Relaxed point defects in ErHfN2 (P63/mmc)

Each is one defect in a periodic cell, named by the atoms that it adds and removes. Nearby atoms may have rearranged, and its site needn't be the most stable one. Unless it was free, the lattice is the bulk crystal's, which may come from another functional.

One N vacancy (Er18Hf18N35, net moment 4.7 μB), relaxed in r2SCAN:
71
Lattice="-9.7413 0 0 4.8706 -8.4362 0 0 0 11.0481" pbc="T T T"
Er -1.625 -8.435 0.003
Er 1.625 -8.435 0.003
Er 0 -5.626 0.008
Er -8.116 -2.811 0.008
Er -4.871 -2.814 0.003
Er -1.626 -2.811 0.008
N -1.629 -6.561 1.42
N 1.629 -6.561 1.42
N -6.492 -3.754 1.42
N -3.249 -3.754 1.42
N 0 -3.749 1.418
N -8.121 -0.933 1.42
N -4.871 -0.937 1.424
N -1.621 -0.933 1.42
Hf -3.207 -7.522 2.805
Hf 0 -7.505 2.759
Hf 3.207 -7.522 2.805
Hf -1.629 -4.69 2.752
Hf 1.629 -4.69 2.752
Hf -4.871 -4.641 2.805
Hf -6.489 -1.872 2.759
Hf -3.252 -1.872 2.759
Hf 0 -1.868 2.752
N -4.871 -6.561 4.023
N -1.63 -6.568 4.105
N 1.63 -6.568 4.105
N -6.486 -3.752 4.105
N -3.256 -3.752 4.105
N 0 -3.749 4.101
N -8.116 -0.928 4.105
N -4.871 -0.937 4.106
N -1.625 -0.928 4.105
Er -3.247 -5.624 5.535
Er 0 -5.622 5.517
Er 3.247 -5.624 5.535
Er -4.871 -2.805 5.536
Er -1.622 -2.813 5.517
Er 1.622 -2.813 5.517
Er -6.488 -0.003 5.536
Er -3.253 -0.003 5.536
Er 0 0 5.535
N -3.248 -7.498 6.946
N 0 -7.493 6.947
N 3.248 -7.498 6.946
N -4.871 -4.688 6.946
N -1.62 -4.685 6.949
N 1.62 -4.685 6.949
N -6.499 -1.878 6.947
N -3.242 -1.878 6.947
N 0 -1.879 6.949
Hf -4.871 -6.561 8.288
Hf -1.621 -6.572 8.284
Hf 1.621 -6.572 8.284
Hf -6.487 -3.742 8.284
Hf -3.255 -3.742 8.284
Hf 0 -3.749 8.286
Hf -8.107 -0.935 8.284
Hf -4.871 -0.937 8.292
Hf -1.634 -0.935 8.284
N -3.248 -7.499 9.63
N 0 -7.495 9.626
N 3.248 -7.499 9.63
N -4.871 -4.687 9.63
N -1.629 -4.69 9.63
N 1.629 -4.69 9.63
N -6.498 -1.877 9.626
N -3.244 -1.877 9.626
N 0 -1.868 9.63
Er -3.208 -5.602 10.998
Er 3.208 -5.602 10.998
Er 0 -0.045 10.998
